Relaxed point defects in CdIn4Sb4S (R3m)

Each is one defect in a periodic cell, named by the atoms that it adds and removes. Nearby atoms may have rearranged, and its site needn't be the most stable one. Unless it was free, the lattice is the bulk crystal's, which may come from another functional.

One interstitial Cd atom (Cd17In64S16Sb64, charge +2), relaxed in r2SCAN:
161
Lattice="-18.2847 0 0 -9.1424 -15.835 0 -9.1424 5.2783 18.4558" pbc="T T T"
Cd -27.382 -15.825 0.016
Cd -22.862 -15.824 0.005
Cd -13.658 -15.82 0.007
Cd -18.366 -15.732 0.032
Cd -20.555 -11.954 0.022
Cd -25.128 -11.91 0.015
Cd -15.97 -11.884 0.017
Cd -11.402 -11.887 0.016
Cd -22.695 -8.238 0.046
Cd -18.213 -7.96 0.014
Cd -9.132 -7.961 0.008
Cd -13.694 -7.933 0.015
Cd -20.203 -3.939 0.041
Cd -15.921 -3.931 0.019
Cd -11.561 -3.926 0.027
S -22.848 -13.209 0.777
S -18.271 -13.178 0.796
S -13.69 -13.208 0.778
S -9.124 -13.203 0.774
S -20.453 -9.368 0.803
S -15.96 -9.26 0.788
S -6.81 -9.271 0.757
S -11.408 -9.247 0.778
S -3.948 -5.639 0.839
S -18.11 -5.316 0.803
S -13.721 -5.294 0.794
S -9.296 -5.242 0.766
S -15.978 -1.316 0.775
S -11.453 -1.301 0.772
S -2.227 -1.342 0.756
S -6.96 -1.208 0.763
In -27.414 -13.201 3.291
In -22.849 -13.2 3.295
In -18.273 -13.197 3.318
In -13.695 -13.205 3.295
In -25.123 -9.253 3.282
In -20.544 -9.26 3.328
In -15.977 -9.25 3.306
In -11.416 -9.246 3.295
In -22.819 -5.298 3.306
In -18.251 -5.296 3.328
In -13.705 -5.284 3.316
In -9.159 -5.254 3.311
In -20.538 -1.33 3.279
In -15.987 -1.323 3.292
In -11.438 -1.31 3.29
In -6.88 -1.316 3.308
Sb -25.131 -14.522 4.241
Sb -20.563 -14.515 4.248
Sb -15.981 -14.516 4.25
Sb -11.41 -14.53 4.235
Sb -9.127 -10.562 4.235
Sb -6.856 -6.597 4.189
Sb -18.264 -2.651 4.249
Sb -13.707 -2.643 4.246
Sb -4.565 -2.639 4.189
Sb -22.845 -10.565 4.251
Sb -18.255 -10.567 4.27
Sb -13.694 -10.57 4.252
Sb -20.539 -6.617 4.271
Sb -15.973 -6.62 4.269
Sb -11.421 -6.611 4.251
Sb -9.157 -2.627 4.262
In -25.139 -6.589 7.048
In -22.857 -2.642 7.046
In -27.428 -10.55 7.077
In -22.861 -10.551 7.096
In -18.282 -10.555 7.108
In -13.719 -10.553 7.094
In -20.553 -6.606 7.111
In -15.995 -6.6 7.107
In -11.43 -6.598 7.092
In -18.286 -2.635 7.093
In -13.717 -2.638 7.086
In -9.149 -2.633 7.107
In -20.574 1.318 7.077
In -16.003 1.324 7.082
In -11.432 1.326 7.088
In -6.857 1.325 7.091
Sb -29.711 -11.877 8.04
Sb -27.418 -7.911 8.039
Sb -22.86 -7.909 8.046
Sb -25.137 -3.958 8.038
Sb -20.575 -3.956 8.045
Sb -22.856 -0.009 8.039
Sb -13.716 0.002 8.043
Sb -25.147 -11.875 8.052
Sb -20.574 -11.873 8.056
Sb -15.999 -11.877 8.065
Sb -18.272 -7.922 8.081
Sb -13.71 -7.917 8.067
Sb -16 -3.956 8.054
Sb -11.434 -3.959 8.056
Sb -18.286 0.006 8.052
Sb -9.145 0.01 8.056
In -29.731 -11.863 10.878
In -20.571 -11.856 10.892
In -16.01 -11.867 10.903
In -25.146 -11.849 10.891
In -27.429 -7.902 10.881
In -22.861 -7.9 10.888
In -18.287 -7.912 10.917
In -13.722 -7.909 10.904
In -25.139 -3.954 10.884
In -20.582 -3.954 10.887
In -16.013 -3.965 10.891
In -11.424 -3.96 10.892
In -22.867 0.002 10.882
In -18.306 -0.003 10.891
In -13.709 0 10.878
In -9.138 0.003 10.894
Sb -29.712 -9.227 11.849
Sb -16.001 -1.314 11.828
Sb -11.429 -1.317 11.845
Sb -22.865 2.641 11.85
Sb -18.29 2.647 11.834
Sb -13.718 2.642 11.83
Sb -25.144 -9.219 11.862
Sb -20.581 -9.226 11.869
Sb -16.002 -9.232 11.877
Sb -27.422 -5.271 11.863
Sb -22.859 -5.27 11.871
Sb -18.297 -5.269 11.868
Sb -13.716 -5.262 11.866
Sb -25.143 -1.319 11.866
Sb -20.583 -1.318 11.865
Sb -9.157 2.64 11.865
In -16.082 -1.383 14.648
In -18.511 2.787 14.645
In -29.754 -9.207 14.682
In -25.157 -9.196 14.696
In -20.574 -9.209 14.704
In -16.006 -9.229 14.71
In -27.429 -5.27 14.702
In -22.862 -5.263 14.711
In -18.305 -5.282 14.704
In -13.729 -5.338 14.698
In -25.151 -1.313 14.706
In -20.606 -1.305 14.7
In -11.409 -1.328 14.674
In -22.908 2.663 14.684
In -13.702 2.744 14.651
In -9.107 2.693 14.695
Sb -16.079 1.363 15.558
Sb -32.011 -10.547 15.676
Sb -27.452 -10.476 15.699
Sb -22.872 -10.506 15.688
Sb -18.3 -10.53 15.69
Sb -29.709 -6.583 15.69
Sb -25.145 -6.577 15.688
Sb -20.583 -6.584 15.687
Sb -16.023 -6.593 15.688
Sb -27.429 -2.637 15.687
Sb -22.871 -2.63 15.686
Sb -18.336 -2.646 15.689
Sb -13.728 -2.626 15.684
Sb -25.16 1.319 15.688
Sb -20.644 1.325 15.695
Sb -11.444 1.328 15.683
Cd -13.959 0.141 16.987
Cd -16.766 1.759 18.262

Sb in place of one In atom (Cd16In63S16Sb65, charge +2), relaxed in r2SCAN:
160
Lattice="-18.2847 0 0 -9.1424 -15.835 0 -9.1424 5.2783 18.4558" pbc="T T T"
Cd -25.137 -11.868 0.016
Cd -11.433 -11.867 0.016
Cd -22.865 -7.913 0.033
Cd -13.704 -7.91 0.034
Cd -9.142 -7.912 0.017
Cd -20.572 -3.97 0.017
Cd -15.99 -3.965 0.013
Cd -11.42 -3.958 0.016
Cd -6.857 -3.962 0.017
Cd -18.28 0 0.015
Cd -13.698 0.004 0.014
Cd -9.137 -0.009 0.033
Cd -4.576 -0.002 0.019
Cd -16.037 -11.859 0.062
Cd -20.535 -11.85 0.063
Cd -18.281 -7.958 0.059
S -22.82 -13.173 0.744
S -13.747 -13.18 0.745
S -18.28 -5.319 0.743
S -18.284 -13.188 0.772
S -9.143 -13.188 0.759
S -20.563 -9.24 0.772
S -16.005 -9.242 0.77
S -11.431 -9.233 0.771
S -6.856 -9.234 0.771
S -13.707 -5.28 0.771
S -9.14 -5.279 0.771
S -4.571 -5.285 0.771
S -15.986 -1.323 0.757
S -11.417 -1.319 0.77
S -6.856 -1.323 0.771
S -2.288 -1.328 0.759
In -27.427 -13.191 3.276
In -22.849 -13.191 3.271
In -18.285 -13.196 3.306
In -13.719 -13.194 3.272
In -25.142 -9.238 3.288
In -20.57 -9.234 3.306
In -15.997 -9.237 3.304
In -11.423 -9.238 3.288
In -22.854 -5.277 3.289
In -18.28 -5.286 3.27
In -13.71 -5.275 3.288
In -9.141 -5.279 3.285
In -20.569 -1.323 3.277
In -15.992 -1.321 3.274
In -11.426 -1.321 3.287
In -6.852 -1.323 3.288
Sb -25.138 -14.512 4.212
Sb -20.574 -14.516 4.233
Sb -15.996 -14.518 4.232
Sb -11.43 -14.515 4.214
Sb -22.857 -10.557 4.234
Sb -18.284 -10.555 4.244
Sb -13.709 -10.56 4.231
Sb -9.14 -10.555 4.243
Sb -20.565 -6.591 4.234
Sb -15.996 -6.594 4.232
Sb -11.426 -6.598 4.236
Sb -6.855 -6.598 4.235
Sb -18.28 -2.643 4.213
Sb -13.71 -2.639 4.24
Sb -9.139 -2.64 4.236
Sb -4.568 -2.64 4.241
In -27.429 -10.554 7.087
In -22.859 -10.56 7.077
In -18.286 -10.554 7.087
In -13.713 -10.563 7.075
In -25.135 -6.6 7.074
In -20.564 -6.589 7.077
In -16.004 -6.592 7.076
In -11.434 -6.602 7.075
In -22.857 -2.638 7.085
In -18.286 -2.634 7.056
In -13.715 -2.637 7.084
In -9.144 -2.633 7.075
In -20.571 1.32 7.057
In -16.005 1.321 7.055
In -11.438 1.324 7.076
In -6.853 1.322 7.075
Sb -29.713 -11.88 8.044
Sb -25.143 -11.879 8.043
Sb -20.573 -11.874 8.048
Sb -16 -11.876 8.047
Sb -22.85 -7.916 8.04
Sb -18.284 -7.913 8.049
Sb -13.718 -7.92 8.04
Sb -20.567 -3.951 8.044
Sb -16.005 -3.953 8.042
Sb -22.853 0.003 8.043
Sb -18.288 0.003 8.032
Sb -13.723 0.004 8.041
Sb -9.147 0.006 8.037
Sb -27.426 -7.902 8.061
Sb -25.153 -3.964 8.057
Sb -11.42 -3.965 8.059
In -29.706 -11.903 10.881
In -25.137 -11.9 10.88
In -20.57 -11.878 10.887
In -15.991 -11.88 10.886
In -27.421 -7.988 10.901
In -22.827 -7.926 10.875
In -18.277 -7.913 10.887
In -13.726 -7.932 10.875
In -25.077 -3.924 10.898
In -20.544 -3.944 10.882
In -16.021 -3.948 10.88
In -11.492 -3.921 10.9
In -22.831 0.014 10.881
In -18.283 0.001 10.875
In -13.739 0.014 10.877
In -9.143 0.022 10.872
Sb -29.727 -9.255 11.847
Sb -25.112 -9.251 11.844
Sb -27.426 -5.277 11.829
Sb -22.828 -5.286 11.847
Sb -13.739 -5.291 11.845
Sb -25.137 -1.291 11.842
Sb -11.435 -1.289 11.842
Sb -20.555 -9.241 11.864
Sb -16 -9.244 11.865
Sb -18.283 -5.282 11.875
Sb -20.563 -1.314 11.866
Sb -16.004 -1.318 11.864
Sb -22.853 2.642 11.874
Sb -18.278 2.635 11.865
Sb -13.707 2.642 11.872
Sb -9.138 2.648 11.863
In -29.666 -9.301 14.669
In -25.144 -9.303 14.664
In -20.551 -9.232 14.701
In -15.991 -9.243 14.702
Sb -27.422 -5.273 14.708
In -18.283 -5.268 14.715
In -22.811 -5.215 14.669
In -13.756 -5.232 14.667
In -25.083 -1.301 14.664
In -20.554 -1.301 14.703
In -16.022 -1.313 14.702
In -11.508 -1.31 14.663
In -22.842 2.641 14.713
In -18.275 2.618 14.703
In -13.718 2.632 14.711
In -9.14 2.645 14.7
Sb -27.406 -10.579 15.699
Sb -18.275 -10.555 15.684
Sb -31.982 -10.536 15.683
Sb -22.835 -10.544 15.686
Sb -29.742 -6.618 15.676
Sb -25.1 -6.621 15.675
Sb -20.58 -6.598 15.683
Sb -15.987 -6.607 15.683
Sb -27.436 -2.587 15.674
Sb -22.843 -2.617 15.698
Sb -18.29 -2.636 15.687
Sb -13.741 -2.633 15.698
Sb -25.147 1.323 15.681
Sb -20.564 1.328 15.686
Sb -15.993 1.316 15.686
Sb -11.412 1.314 15.684

In in place of one Cd atom (Cd15In65S16Sb64, charge +1), relaxed in r2SCAN:
160
Lattice="-18.2847 0 0 -9.1424 -15.835 0 -9.1424 5.2783 18.4558" pbc="T T T"
Cd -20.553 -11.862 0.004
Cd -16.027 -11.864 0.003
Cd -22.85 -7.916 0.009
Cd -18.286 -7.94 0.004
Cd -13.718 -7.925 0.01
Cd -9.142 -7.925 0.012
Cd -11.432 -3.96 0.011
Cd -6.856 -3.961 0.011
Cd -9.153 0.004 0.009
S -9.141 -13.311 0.742
S -16.092 -1.27 0.746
S -2.187 -1.274 0.743
S -22.835 -13.184 0.785
S -18.29 -13.196 0.774
S -13.745 -13.185 0.785
S -11.433 -9.251 0.77
S -20.569 -9.238 0.775
S -16.003 -9.24 0.775
S -6.851 -9.249 0.769
S -18.282 -5.305 0.785
S -13.723 -5.284 0.77
S -9.144 -5.283 0.768
S -4.558 -5.274 0.767
S -11.439 -1.315 0.77
S -6.863 -1.315 0.771
In -27.429 -13.228 3.291
In -22.846 -13.189 3.306
In -18.289 -13.194 3.289
In -13.731 -13.191 3.306
In -25.138 -9.24 3.284
In -20.57 -9.237 3.289
In -16.003 -9.24 3.29
In -11.433 -9.242 3.285
In -22.851 -5.279 3.282
In -18.284 -5.294 3.305
In -13.718 -5.284 3.286
In -9.142 -5.281 3.282
In -20.545 -1.305 3.292
In -16.029 -1.306 3.295
In -11.432 -1.316 3.286
In -6.862 -1.317 3.288
Sb -16.01 -14.518 4.249
Sb -11.441 -14.51 4.25
Sb -22.855 -10.551 4.25
Sb -18.287 -10.557 4.244
Sb -13.717 -10.553 4.249
Sb -9.142 -10.574 4.21
Sb -20.574 -6.601 4.249
Sb -11.429 -6.601 4.233
Sb -6.853 -6.599 4.232
Sb -13.73 -2.634 4.211
Sb -9.147 -2.641 4.234
Sb -4.559 -2.631 4.21
Sb -25.134 -14.51 4.251
Sb -20.568 -14.518 4.25
Sb -15.996 -6.604 4.251
Sb -18.287 -2.652 4.254
In -27.431 -10.563 7.063
In -22.861 -10.553 7.093
In -18.29 -10.555 7.087
In -13.716 -10.554 7.092
In -25.145 -6.596 7.076
In -20.576 -6.596 7.093
In -16.002 -6.597 7.094
In -11.431 -6.597 7.077
In -22.853 -2.634 7.063
In -18.289 -2.639 7.099
In -13.726 -2.634 7.064
In -9.148 -2.639 7.079
In -20.575 1.322 7.095
In -16.003 1.322 7.097
In -11.432 1.319 7.094
In -6.862 1.319 7.093
Sb -27.43 -7.923 8.039
Sb -25.139 -3.954 8.039
Sb -11.439 -3.955 8.04
Sb -29.713 -11.873 8.054
Sb -25.148 -11.873 8.056
Sb -20.575 -11.875 8.06
Sb -16.003 -11.875 8.058
Sb -22.862 -7.914 8.06
Sb -18.289 -7.917 8.06
Sb -13.714 -7.915 8.059
Sb -20.578 -3.956 8.056
Sb -16 -3.957 8.056
Sb -22.859 -0.003 8.054
Sb -18.289 0.002 8.059
Sb -13.718 -0.003 8.056
Sb -9.146 -0.002 8.06
In -29.709 -11.877 10.899
In -25.147 -11.877 10.9
In -20.577 -11.883 10.902
In -15.992 -11.882 10.9
In -27.427 -7.919 10.884
In -22.861 -7.916 10.904
In -18.287 -7.915 10.902
In -13.707 -7.915 10.902
In -25.141 -3.961 10.885
In -20.575 -3.958 10.9
In -15.997 -3.958 10.9
In -11.431 -3.959 10.886
In -22.855 -0.007 10.898
In -18.286 -0.002 10.902
In -13.715 -0.007 10.899
In -9.142 -0.009 10.903
Sb -29.708 -9.238 11.866
Sb -25.145 -9.238 11.867
Sb -20.57 -9.242 11.871
Sb -15.999 -9.24 11.866
Sb -27.428 -5.279 11.85
Sb -22.859 -5.277 11.868
Sb -18.285 -5.276 11.868
Sb -13.712 -5.277 11.87
Sb -25.138 -1.326 11.867
Sb -20.57 -1.321 11.873
Sb -16.001 -1.321 11.872
Sb -11.429 -1.324 11.869
Sb -22.85 2.633 11.866
Sb -18.285 2.636 11.873
Sb -13.719 2.634 11.867
Sb -9.141 2.639 11.867
In -29.701 -9.227 14.707
In -25.16 -9.227 14.707
In -20.621 -9.208 14.711
In -15.951 -9.21 14.705
In -27.431 -5.277 14.693
In -22.873 -5.272 14.708
In -18.285 -5.262 14.709
In -13.703 -5.27 14.71
In -25.142 -1.339 14.707
In -20.573 -1.323 14.714
In -15.999 -1.321 14.713
In -11.429 -1.335 14.709
In -22.84 2.628 14.707
In -18.285 2.642 14.714
In -13.729 2.629 14.707
In -9.142 2.579 14.706
Sb -18.287 -10.559 15.594
Sb -31.983 -10.565 15.67
Sb -27.43 -10.557 15.682
Sb -22.875 -10.564 15.668
Sb -29.711 -6.593 15.676
Sb -25.152 -6.593 15.675
Sb -20.574 -6.58 15.671
Sb -16.001 -6.583 15.672
Sb -27.429 -2.645 15.676
Sb -22.855 -2.64 15.682
Sb -18.285 -2.633 15.684
Sb -13.716 -2.637 15.682
Sb -25.126 1.308 15.671
Sb -20.563 1.315 15.684
Sb -16.006 1.317 15.683
Sb -11.442 1.311 15.672
In -18.283 -10.565 18.404
Cd -31.959 -10.497 18.444
Cd -22.93 -10.495 18.439
Cd -34.217 -6.593 18.447
Cd -20.648 -6.593 18.445
Cd -25.167 1.247 18.445
Cd -29.677 1.272 18.448

S in place of one Sb atom (Cd16In64S17Sb63, charge +1), relaxed in r2SCAN:
160
Lattice="-18.2847 0 0 -9.1424 -15.835 0 -9.1424 5.2783 18.4558" pbc="T T T"
Cd -22.85 -15.819 0.011
Cd -18.285 -15.833 0.003
Cd -25.133 -11.877 0.01
Cd -20.566 -11.869 0.009
Cd -16.007 -11.876 0.008
Cd -11.444 -11.882 0.012
Cd -22.853 -7.918 0.002
Cd -18.281 -7.923 0.011
Cd -13.715 -7.92 0.004
Cd -9.145 -7.919 0.012
Cd -20.559 -3.969 0.011
Cd -16 -3.966 0.015
Cd -11.425 -3.958 0.014
Cd -6.855 -3.962 0.014
Cd -4.577 0.004 0.015
S -9.145 -13.259 0.698
S -16.045 -1.289 0.7
S -2.233 -1.294 0.701
S -22.854 -13.19 0.768
S -18.288 -13.198 0.766
S -13.72 -13.202 0.768
S -20.568 -9.235 0.767
S -15.997 -9.241 0.767
S -11.43 -9.249 0.765
S -6.857 -9.244 0.764
S -18.278 -5.281 0.769
S -13.716 -5.278 0.766
S -9.141 -5.281 0.785
S -4.561 -5.277 0.765
S -11.433 -1.315 0.765
S -6.855 -1.321 0.766
In -27.427 -13.222 3.239
In -20.549 -1.309 3.241
In -16.018 -1.307 3.239
In -22.849 -13.19 3.286
In -18.285 -13.197 3.281
In -13.721 -13.195 3.286
In -25.141 -9.233 3.282
In -20.569 -9.236 3.281
In -15.998 -9.239 3.281
In -11.427 -9.236 3.283
In -22.856 -5.28 3.283
In -18.281 -5.286 3.286
In -13.708 -5.282 3.283
In -9.142 -5.279 3.303
In -11.426 -1.322 3.283
In -6.862 -1.325 3.283
Sb -25.14 -14.515 4.216
Sb -20.568 -14.518 4.235
Sb -16.003 -14.521 4.234
Sb -11.427 -14.516 4.218
Sb -22.855 -10.551 4.236
Sb -18.284 -10.558 4.23
Sb -13.711 -10.555 4.234
Sb -9.141 -10.576 4.203
Sb -20.571 -6.599 4.235
Sb -15.993 -6.601 4.236
Sb -18.283 -2.639 4.217
Sb -13.729 -2.632 4.203
Sb -4.556 -2.63 4.204
Sb -11.429 -6.602 4.254
Sb -6.852 -6.599 4.252
Sb -9.145 -2.636 4.256
In -27.428 -10.561 7.053
In -22.859 -10.55 7.079
In -18.288 -10.556 7.073
In -13.715 -10.552 7.077
In -25.134 -6.6 7.101
In -20.578 -6.598 7.078
In -15.996 -6.601 7.079
In -11.438 -6.602 7.103
In -22.856 -2.634 7.054
In -18.288 -2.637 7.065
In -13.722 -2.638 7.053
In -9.148 -2.629 7.104
In -20.572 1.321 7.066
In -16.004 1.32 7.064
In -11.427 1.317 7.079
In -6.864 1.317 7.077
Sb -29.712 -11.873 8.039
Sb -25.145 -11.875 8.038
Sb -20.573 -11.876 8.044
Sb -16.001 -11.875 8.041
Sb -27.427 -7.925 8.049
Sb -18.288 -7.916 8.042
Sb -20.576 -3.955 8.036
Sb -16.003 -3.958 8.037
Sb -22.858 0.001 8.039
Sb -18.287 0.001 8.038
Sb -13.718 -0.002 8.036
Sb -22.847 -7.922 8.084
Sb -13.726 -7.925 8.082
Sb -25.138 -3.952 8.05
Sb -11.441 -3.954 8.052
Sb -9.146 0.015 8.084
In -29.701 -11.875 10.883
In -25.141 -11.881 10.883
In -20.577 -11.886 10.881
In -15.987 -11.882 10.878
In -27.422 -7.92 10.896
In -22.842 -7.926 10.938
In -18.286 -7.912 10.879
In -13.726 -7.927 10.936
In -25.14 -3.953 10.897
In -20.576 -3.953 10.881
In -16.005 -3.96 10.882
In -11.434 -3.96 10.899
In -22.849 0.002 10.884
In -18.283 -0.001 10.883
In -13.717 -0.012 10.88
In -9.142 0.018 10.939
Sb -20.533 -9.264 11.893
Sb -16.037 -9.259 11.893
Sb -29.71 -9.241 11.872
Sb -25.136 -9.248 11.874
Sb -27.427 -5.277 11.862
Sb -22.852 -5.275 11.873
Sb -18.293 -5.277 11.854
Sb -13.724 -5.279 11.873
Sb -25.134 -1.31 11.874
Sb -20.568 -1.317 11.861
Sb -16.001 -1.325 11.861
Sb -11.431 -1.317 11.874
Sb -22.845 2.642 11.857
Sb -18.279 2.636 11.862
Sb -13.715 2.628 11.853
Sb -9.139 2.686 11.898
In -20.494 -9.288 14.741
In -16.089 -9.281 14.74
In -29.728 -9.222 14.713
In -25.105 -9.244 14.717
In -27.429 -5.272 14.705
In -22.86 -5.298 14.714
In -18.307 -5.255 14.694
In -13.739 -5.306 14.714
In -25.153 -1.285 14.715
In -20.58 -1.311 14.705
In -16.002 -1.33 14.705
In -11.412 -1.304 14.716
In -22.824 2.65 14.697
In -18.274 2.643 14.705
In -13.725 2.609 14.691
In -9.13 2.741 14.747
Sb -32.044 -10.557 15.683
Sb -27.423 -10.552 15.672
Sb -22.802 -10.595 15.687
S -18.285 -10.561 15.653
Sb -29.719 -6.588 15.68
Sb -25.148 -6.604 15.679
Sb -20.544 -6.633 15.684
Sb -16.059 -6.626 15.682
Sb -27.42 -2.632 15.681
Sb -22.862 -2.636 15.673
Sb -18.295 -2.63 15.68
Sb -13.712 -2.642 15.671
Sb -20.557 1.325 15.682
Sb -16.001 1.309 15.682
Sb -25.133 1.383 15.687
Sb -11.409 1.369 15.683
Cd -18.285 -10.558 18.363

Cd in place of one S atom (Cd17In64S15Sb64, charge +2), relaxed in r2SCAN:
160
Lattice="-18.2847 0 0 -9.1424 -15.835 0 -9.1424 5.2783 18.4558" pbc="T T T"
Cd -22.964 -15.736 0.016
Cd -13.607 -15.742 0.019
Cd -25.101 -12.023 0.021
Cd -11.463 -12.032 0.011
Cd -20.556 -11.873 0.019
Cd -16.005 -11.875 0.02
Cd -18.278 -7.932 0.018
Cd -20.42 -3.92 0.013
Cd -16.132 -3.922 0.02
S -22.846 -13.197 0.816
S -18.283 -13.175 0.819
S -13.718 -13.202 0.815
S -9.136 -13.245 0.776
S -11.484 -9.415 0.783
S -6.791 -9.407 0.784
S -20.543 -9.253 0.816
S -16.017 -9.257 0.816
S -18.279 -5.291 0.815
S -13.879 -5.26 0.788
S -4.397 -5.248 0.782
S -16.035 -1.307 0.78
S -2.249 -1.304 0.778
S -11.542 -1.196 0.781
S -6.747 -1.192 0.786
In -9.14 -5.283 2.708
In -27.42 -13.213 3.298
In -22.86 -13.206 3.343
In -18.281 -13.198 3.344
In -13.702 -13.207 3.343
In -11.427 -9.252 3.316
In -25.132 -9.245 3.319
In -20.56 -9.248 3.341
In -15.999 -9.247 3.341
In -22.844 -5.283 3.314
In -18.281 -5.281 3.342
In -13.715 -5.286 3.322
In -20.558 -1.323 3.3
In -16.005 -1.325 3.302
In -11.43 -1.32 3.312
In -6.849 -1.32 3.32
Sb -11.329 -6.553 4.073
Sb -6.948 -6.544 4.07
Sb -9.138 -2.754 4.068
Sb -9.136 -10.574 4.249
Sb -25.144 -14.53 4.273
Sb -20.567 -14.524 4.271
Sb -15.996 -14.523 4.275
Sb -11.414 -14.527 4.27
Sb -22.85 -10.564 4.271
Sb -18.279 -10.563 4.294
Sb -13.709 -10.564 4.272
Sb -20.567 -6.607 4.272
Sb -15.993 -6.606 4.273
Sb -18.282 -2.641 4.273
Sb -13.716 -2.641 4.253
Sb -4.558 -2.641 4.255
In -25.181 -6.58 6.967
In -11.39 -6.586 6.968
In -9.142 -2.694 6.961
In -27.425 -10.569 7.096
In -22.856 -10.564 7.111
In -18.281 -10.559 7.138
In -13.711 -10.564 7.113
In -20.571 -6.6 7.113
In -15.996 -6.596 7.113
In -22.846 -2.641 7.1
In -18.283 -2.641 7.118
In -13.716 -2.639 7.098
In -20.565 1.313 7.115
In -16.001 1.312 7.118
In -11.428 1.308 7.112
In -6.851 1.309 7.115
Sb -27.426 -7.914 8.015
Sb -22.896 -7.901 8
Sb -13.673 -7.902 8.004
Sb -25.147 -3.967 8.012
Sb -11.418 -3.972 8.011
Sb -9.139 -0.057 8
Sb -29.707 -11.884 8.078
Sb -25.141 -11.884 8.078
Sb -20.573 -11.889 8.078
Sb -15.989 -11.889 8.083
Sb -18.281 -7.91 8.084
Sb -20.566 -3.962 8.081
Sb -15.995 -3.958 8.08
Sb -22.847 -0.009 8.083
Sb -18.283 -0.006 8.091
Sb -13.714 -0.007 8.081
In -29.707 -11.884 10.919
In -25.143 -11.882 10.919
In -20.58 -11.891 10.918
In -15.986 -11.893 10.925
In -27.42 -7.918 10.874
In -22.871 -7.915 10.853
In -18.277 -7.899 10.924
In -13.687 -7.917 10.856
In -25.143 -3.972 10.871
In -20.57 -3.965 10.922
In -15.986 -3.964 10.921
In -11.413 -3.975 10.87
In -22.852 -0.012 10.926
In -18.276 -0.008 10.929
In -13.707 -0.011 10.923
In -9.137 -0.036 10.852
Sb -20.578 -9.233 11.828
Sb -15.978 -9.234 11.831
Sb -9.141 2.606 11.831
Sb -29.701 -9.239 11.861
Sb -25.138 -9.238 11.863
Sb -27.418 -5.288 11.864
Sb -22.859 -5.29 11.86
Sb -18.276 -5.254 11.916
Sb -13.696 -5.29 11.86
Sb -25.142 -1.338 11.862
Sb -20.559 -1.325 11.901
Sb -15.995 -1.326 11.905
Sb -11.417 -1.339 11.858
Sb -22.834 2.622 11.909
Sb -18.281 2.627 11.902
Sb -13.728 2.623 11.905
In -29.736 -9.226 14.701
In -25.117 -9.23 14.705
In -20.563 -9.248 14.657
In -16.014 -9.247 14.659
In -27.418 -5.285 14.711
In -22.852 -5.317 14.702
In -13.704 -5.316 14.7
In -20.629 -1.358 14.735
In -15.937 -1.356 14.741
In -25.162 -1.313 14.703
In -11.397 -1.318 14.699
In -13.696 2.643 14.749
In -9.139 2.633 14.663
In -18.279 2.698 14.737
In -18.272 -5.291 14.761
In -22.864 2.648 14.755
Sb -18.286 -10.568 15.641
Sb -32.015 -10.539 15.688
Sb -27.428 -10.514 15.68
Sb -22.839 -10.547 15.691
Sb -29.699 -6.6 15.693
Sb -25.139 -6.604 15.694
Sb -20.566 -6.622 15.684
Sb -15.983 -6.623 15.692
Sb -27.42 -2.651 15.694
Sb -22.895 -2.675 15.676
Sb -13.666 -2.673 15.675
Sb -25.153 1.317 15.691
Sb -11.406 1.312 15.685
Sb -18.284 -2.565 15.774
Sb -20.51 1.279 15.751
Sb -16.045 1.285 15.753
Cd -18.295 -0.037 18.14
Cd -27.421 -10.444 18.446
Cd -18.282 -3.462 18.412
Cd -31.893 -2.702 18.442
Cd -22.955 -2.697 18.443
Cd -21.259 1.707 18.403
Cd -15.308 1.715 18.404
Cd -9.14 5.272 18.434
